Relaxed structures from a DFT study of these cases:
- rutile TiO2 with 1 Pb for Ti and 1 O vacancy in 12 formula units; lowest arrangement found, stress-free
- anatase TiO2 with 1 Pb for Ti and 1 O vacancy in 12 formula units; lowest arrangement found, stress-free
- α-PbO2-type TiO2 with 1 Pb for Ti and 1 O vacancy in 12 formula units; lowest arrangement found, stress-free

They can include metastable forms, forms that only their symmetry keeps from distorting, and reference structures, such as a clean host or a free molecule. Many lattices were held, and may come from another functional. Learned potentials proposed many of the starting structures, and made any amorphous part.

A crystal, started in the rutile structure (PbTi11O23), loosely relaxed in PBEsol with the lattice free:
{"group": "Pmm2", "cell": {"a": 6.426, "b": 9.002, "c": 6.559}, "sites": [["O", "1b", 0, 0.5, 0.8405], ["O", "1d", 0.5, 0.5, 0.3144], ["O", "1d", 0.5, 0.5, 0.7041], ["O", "2e", 0.197, 0, 0.4893], ["O", "2e", 0.3045, 0, 0.0121], ["O", "2g", 0, 0.1519, 0.7973], ["O", "2g", 0, 0.1739, 0.1853], ["O", "2h", 0.5, 0.1629, 0.7043], ["O", "2h", 0.5, 0.1661, 0.3092], ["O", "4i", 0.203, 0.317, 0.5053], ["O", "4i", 0.3008, 0.3355, 0.0089], ["Pb", "1b", 0, 0.5, 0.3611], ["Ti", "1a", 0, 0, 0.0266], ["Ti", "1c", 0.5, 0, 0.5246], ["Ti", "1d", 0.5, 0.5, 0.0225], ["Ti", "2g", 0, 0.1648, 0.4933], ["Ti", "2g", 0, 0.3154, 0.9537], ["Ti", "2h", 0.5, 0.1658, 0.0319], ["Ti", "2h", 0.5, 0.3328, 0.5253]]}

A crystal, started in the rutile structure (PbTi11O23), relaxed in PBEsol with the lattice free:
{"group": "Pm", "cell": {"a": 6.69, "b": 6.473, "c": 8.847, "beta": 90.67}, "sites": [["O", "1a", 0.2872, 0, 0.6764], ["O", "1a", 0.2956, 0, 0.991], ["O", "1a", 0.3163, 0, 0.3461], ["O", "1a", 0.6847, 0, 0.6668], ["O", "1a", 0.7141, 0, 0.9824], ["O", "1b", 0.1873, 0.5, 0.3339], ["O", "1b", 0.1877, 0.5, 0.9967], ["O", "1b", 0.1896, 0.5, 0.6608], ["O", "1b", 0.7995, 0.5, 0.9994], ["O", "1b", 0.8018, 0.5, 0.6615], ["O", "1b", 0.8036, 0.5, 0.3264], ["O", "2c", 0.4915, 0.3114, 0.1658], ["O", "2c", 0.4971, 0.3049, 0.8294], ["O", "2c", 0.4987, 0.2996, 0.4976], ["O", "2c", 0.9872, 0.1921, 0.4912], ["O", "2c", 0.9954, 0.1958, 0.8248], ["O", "2c", 0.999, 0.1924, 0.1664], ["Pb", "1a", 0.6332, 0, 0.2214], ["Ti", "1a", 0.0227, 0, 0.9901], ["Ti", "1a", 0.0576, 0, 0.3312], ["Ti", "1a", 0.4622, 0, 0.5346], ["Ti", "1a", 0.4979, 0, 0.8582], ["Ti", "1a", 0.9634, 0, 0.6613], ["Ti", "1b", 0.0228, 0.5, 0.8235], ["Ti", "1b", 0.4642, 0.5, 0.3322], ["Ti", "1b", 0.5046, 0.5, 0.006], ["Ti", "1b", 0.5114, 0.5, 0.6696], ["Ti", "1b", 0.9779, 0.5, 0.492], ["Ti", "1b", 0.984, 0.5, 0.1571]]}

A crystal, started in the rutile structure (PbTi11O23), relaxed in r2SCAN+rVV10 with the lattice free:
{"group": "Pm", "cell": {"a": 6.665, "b": 6.467, "c": 8.879, "beta": 90.66}, "sites": [["O", "1a", 0.2875, 0, 0.6756], ["O", "1a", 0.2971, 0, 0.9922], ["O", "1a", 0.3156, 0, 0.3461], ["O", "1a", 0.6853, 0, 0.6675], ["O", "1a", 0.7138, 0, 0.9838], ["O", "1b", 0.1874, 0.5, 0.334], ["O", "1b", 0.1881, 0.5, 0.9962], ["O", "1b", 0.1904, 0.5, 0.6611], ["O", "1b", 0.7998, 0.5, 0.9993], ["O", "1b", 0.8015, 0.5, 0.6615], ["O", "1b", 0.802, 0.5, 0.3264], ["O", "2c", 0.4908, 0.3112, 0.1655], ["O", "2c", 0.4969, 0.3048, 0.8297], ["O", "2c", 0.499, 0.2994, 0.4979], ["O", "2c", 0.9871, 0.1922, 0.4914], ["O", "2c", 0.996, 0.1959, 0.8252], ["O", "2c", 0.9999, 0.1928, 0.1662], ["Pb", "1a", 0.6318, 0, 0.2211], ["Ti", "1a", 0.0239, 0, 0.9902], ["Ti", "1a", 0.0565, 0, 0.331], ["Ti", "1a", 0.463, 0, 0.534], ["Ti", "1a", 0.4991, 0, 0.858], ["Ti", "1a", 0.965, 0, 0.6615], ["Ti", "1b", 0.0202, 0.5, 0.8234], ["Ti", "1b", 0.4665, 0.5, 0.3311], ["Ti", "1b", 0.5033, 0.5, 0.0052], ["Ti", "1b", 0.5075, 0.5, 0.669], ["Ti", "1b", 0.9771, 0.5, 0.4918], ["Ti", "1b", 0.9856, 0.5, 0.1571]]}

A crystal, started in the rutile structure (PbTi11O23), relaxed in LDA with the lattice free:
{"group": "Pm", "cell": {"a": 6.598, "b": 6.421, "c": 8.783, "beta": 90.71}, "sites": [["O", "1a", 0.2863, 0, 0.6767], ["O", "1a", 0.2982, 0, 0.9934], ["O", "1a", 0.3167, 0, 0.345], ["O", "1a", 0.6855, 0, 0.6675], ["O", "1a", 0.7163, 0, 0.9826], ["O", "1b", 0.1878, 0.5, 0.333], ["O", "1b", 0.1896, 0.5, 0.66], ["O", "1b", 0.1898, 0.5, 0.9969], ["O", "1b", 0.8, 0.5, 0.6618], ["O", "1b", 0.8011, 0.5, 0.3262], ["O", "1b", 0.8014, 0.5, 0.9966], ["O", "2c", 0.4925, 0.3108, 0.1647], ["O", "2c", 0.496, 0.3044, 0.8289], ["O", "2c", 0.4987, 0.2988, 0.497], ["O", "2c", 0.9874, 0.1926, 0.4912], ["O", "2c", 0.9968, 0.1963, 0.8252], ["O", "2c", 0.999, 0.193, 0.1663], ["Pb", "1a", 0.6321, 0, 0.2213], ["Ti", "1a", 0.0231, 0, 0.9909], ["Ti", "1a", 0.0555, 0, 0.331], ["Ti", "1a", 0.4634, 0, 0.5338], ["Ti", "1a", 0.4987, 0, 0.8574], ["Ti", "1a", 0.9671, 0, 0.6614], ["Ti", "1b", 0.0153, 0.5, 0.8278], ["Ti", "1b", 0.4696, 0.5, 0.3305], ["Ti", "1b", 0.5013, 0.5, 0.0037], ["Ti", "1b", 0.5028, 0.5, 0.6681], ["Ti", "1b", 0.9797, 0.5, 0.496], ["Ti", "1b", 0.985, 0.5, 0.1611]]}

A crystal, started in the columbite structure (23 O, 1 Pb and 11 Ti atoms), loosely relaxed in PBEsol with the lattice free:
35
Lattice="4.5664 0.0451 -4.937 4.5648 5.5033 -0.0519 4.5605 -5.5462 4.9819" pbc="T T T"
Ti 4.494 1.001 -3.644
Ti 6.841 3.772 -3.621
O 5.618 -0.57 -2.773
O 5.755 2.188 -2.755
O 7.922 -2.026 -1.958
O 8.14 0.702 -2.02
O 3.532 0.782 -1.952
O 7.903 3.461 -2.015
Ti 11.445 1.827 -1.268
Ti 9.15 -0.886 -1.189
Ti 4.477 -0.798 -1.22
Ti 6.868 1.836 -1.125
O 10.468 -2.068 -0.396
O 5.763 -2.037 -0.401
O 10.213 0.713 -0.383
O 1.001 0.637 -0.272
O 5.646 0.672 -0.308
O 5.942 3.35 -0.279
O 3.33 2.111 0.41
O 7.967 2.113 0.446
O 7.882 -3.315 0.532
O 3.551 -0.606 0.476
O 8.137 -0.641 0.47
O 12.599 -0.583 0.646
Ti 6.719 -1.749 1.059
Ti 2.28 -1.752 1.32
Ti 4.557 0.995 1.292
Ti 9.228 1.006 1.274
O 10.255 -0.546 2.026
O 5.668 -0.652 2.133
O 5.823 2.125 2.111
O 5.909 -3.313 2.171
O 8.098 0.766 2.837
Pb 8.758 -1.45 3.544
Ti 6.654 -3.823 3.901

A crystal, started in the columbite structure (23 O, 1 Pb and 11 Ti atoms), loosely relaxed in PBEsol with the lattice free:
35
Lattice="4.5694 -0.0471 -4.9215 4.5559 5.5089 0.0402 4.5897 -5.5008 4.8876" pbc="T T T"
Ti 4.545 0.955 -3.716
Ti 6.813 3.713 -3.676
O 5.602 -0.715 -2.896
O 5.783 2.08 -2.766
O 8.103 0.565 -2.154
O 7.94 -2.115 -2.023
O 3.512 0.633 -2.027
O 7.777 3.378 -1.963
Ti 4.555 -0.978 -1.273
Ti 6.999 1.653 -1.307
Ti 9.258 -0.917 -1.184
Ti 11.387 1.761 -1.168
Pb 4.905 4.044 -0.93
O 5.775 -2.107 -0.465
O 10.381 -2.113 -0.416
O 5.606 0.666 -0.43
O 10.103 0.665 -0.441
O 1.059 0.779 -0.308
O 8.043 -0.64 0.343
O 7.866 -3.411 0.354
O 3.502 -0.672 0.371
O 7.776 2.142 0.38
O 3.387 2.171 0.357
O 12.584 -0.592 0.552
Ti 4.617 0.981 1.141
Ti 6.836 -1.792 1.209
Ti 9.046 0.892 1.343
Ti 2.452 -1.805 1.411
O 10.163 -0.62 1.907
O 5.745 -3.425 2.003
O 5.591 -0.635 2.038
O 5.781 2.164 2.003
O 7.763 -2.164 2.754
O 7.981 0.74 2.827
Ti 6.855 -3.706 3.588

A crystal, started in the columbite structure (23 O, 1 Pb and 11 Ti atoms), loosely relaxed in PBEsol with the lattice free:
35
Lattice="4.5684 -0.0187 -4.9157 4.5159 5.4796 -0.0276 4.6091 -5.5814 4.9325" pbc="T T T"
O 8.18 4.802 -4.477
Ti 4.466 1.075 -3.788
Ti 6.844 3.652 -3.708
Pb 6.371 -1.349 -3.322
O 5.836 1.996 -2.916
O 8.032 0.525 -2.1
O 3.601 0.597 -2.103
O 7.927 3.35 -2.105
O 7.988 -2.243 -1.929
Ti 11.437 1.645 -1.319
Ti 9.172 -1.077 -1.218
Ti 6.829 1.787 -1.168
Ti 4.438 -0.976 -1.015
O 5.753 3.327 -0.55
O 10.448 -2.219 -0.397
O 5.817 -2.122 -0.425
O 10.215 0.549 -0.398
O 1.077 0.645 -0.387
O 5.603 0.57 -0.447
O 7.948 1.953 0.31
O 7.885 -3.437 0.395
O 8.128 -0.751 0.411
O 3.542 -0.658 0.438
O 3.348 2.067 0.362
Ti 6.815 -1.833 1.21
Ti 9.117 0.875 1.16
Ti 4.51 0.926 1.261
O 10.233 -0.791 2.042
O 5.871 -3.494 2.064
O 5.621 -0.724 2.058
O 5.774 1.952 2.09
O 7.914 -2.208 2.834
O 8.109 0.536 2.835
Ti 6.926 -3.806 3.642
Ti 9.178 -1.083 3.631

A crystal, started in the columbite structure (23 O, 1 Pb and 11 Ti atoms), relaxed in PBEsol with the lattice free:
35
Lattice="4.5512 -0.0402 -4.9237 4.5569 5.5127 0.0501 4.5521 -5.4639 4.8796" pbc="T T T"
Ti 4.628 0.949 -3.774
Ti 6.859 3.706 -3.69
O 5.798 2.135 -3.055
O 5.693 -0.627 -2.836
O 7.968 -2.047 -2.073
O 8.184 0.602 -2.069
O 7.93 3.316 -2.127
O 3.687 0.641 -2.031
Ti 4.494 -1.108 -1.381
Ti 11.492 1.848 -1.271
Ti 9.216 -0.953 -1.241
Pb 6.438 1.433 -0.965
O 10.473 -2.064 -0.485
O 5.885 -2.002 -0.456
O 1.136 0.718 -0.448
O 10.245 0.716 -0.442
O 5.869 3.616 -0.308
O 7.938 -3.35 0.321
O 8.14 -0.559 0.344
O 3.697 -0.548 0.325
O 3.471 2.117 0.346
O 12.68 -0.608 0.357
O 8.061 2.267 0.536
Ti 6.904 -1.764 1.168
Ti 2.422 -1.69 1.168
Ti 9.229 1.048 1.185
Ti 4.522 1.001 1.413
O 5.932 -3.355 2.005
O 5.701 -0.569 1.979
O 10.25 -0.601 2.03
O 5.899 2.171 2.023
O 7.977 -2.034 2.802
O 8.174 0.744 2.841
Ti 6.967 -3.654 3.634
Ti 9.148 -0.85 3.66

A crystal, started in the columbite structure (23 O, 1 Pb and 11 Ti atoms), loosely relaxed in r2SCAN+rVV10 with the lattice free:
35
Lattice="4.5475 -0.0384 -4.9246 4.5556 5.5136 0.0504 4.5524 -5.4659 4.8863" pbc="T T T"
Ti 4.627 0.955 -3.772
Ti 6.853 3.706 -3.688
O 5.796 2.137 -3.041
O 5.692 -0.623 -2.837
O 7.971 -2.05 -2.077
O 8.176 0.604 -2.071
O 7.933 3.316 -2.127
O 3.677 0.638 -2.035
Ti 4.491 -1.112 -1.376
Ti 11.488 1.848 -1.265
Ti 9.214 -0.953 -1.241
Pb 6.437 1.417 -0.958
O 10.462 -2.066 -0.475
O 5.884 -2.005 -0.452
O 1.138 0.712 -0.445
O 10.244 0.714 -0.437
O 5.868 3.606 -0.314
O 7.942 -3.344 0.323
O 8.136 -0.555 0.347
O 3.689 -0.544 0.328
O 3.47 2.125 0.344
O 12.674 -0.603 0.364
O 8.061 2.267 0.523
Ti 6.905 -1.762 1.176
Ti 2.416 -1.694 1.17
Ti 9.224 1.053 1.191
Ti 4.518 1.009 1.413
O 5.926 -3.348 2.013
O 5.704 -0.562 1.985
O 10.251 -0.595 2.036
O 5.895 2.177 2.029
O 7.979 -2.039 2.807
O 8.169 0.739 2.843
Ti 6.964 -3.657 3.64
Ti 9.15 -0.855 3.67

A crystal, started in the columbite structure (23 O, 1 Pb and 11 Ti atoms), loosely relaxed in LDA with the lattice free:
35
Lattice="4.5119 -0.0393 -4.8817 4.5199 5.4551 0.0513 4.5204 -5.4099 4.8457" pbc="T T T"
Ti 4.584 0.928 -3.737
Ti 6.808 3.654 -3.656
O 5.748 2.109 -3.018
O 5.643 -0.62 -2.809
O 7.904 -2.027 -2.052
O 7.864 3.268 -2.103
O 3.648 0.628 -2.013
O 8.112 0.596 -2.044
Ti 4.457 -1.099 -1.362
Ti 11.401 1.838 -1.253
Ti 9.153 -0.935 -1.228
Pb 6.382 1.408 -0.947
O 10.39 -2.052 -0.472
O 5.842 -1.986 -0.45
O 1.123 0.705 -0.444
O 10.164 0.701 -0.436
O 5.824 3.574 -0.306
O 7.876 -3.313 0.327
O 3.675 -0.534 0.327
O 8.078 -0.549 0.349
O 3.439 2.104 0.344
O 12.58 -0.603 0.365
O 7.995 2.246 0.526
Ti 6.857 -1.751 1.167
Ti 2.408 -1.674 1.164
Ti 9.154 1.027 1.18
Ti 4.488 0.997 1.402
O 5.883 -3.319 1.993
O 5.656 -0.558 1.97
O 10.168 -0.594 2.019
O 5.856 2.156 2.007
O 7.915 -2.018 2.783
O 8.111 0.735 2.822
Ti 6.909 -3.612 3.606
Ti 9.089 -0.84 3.634
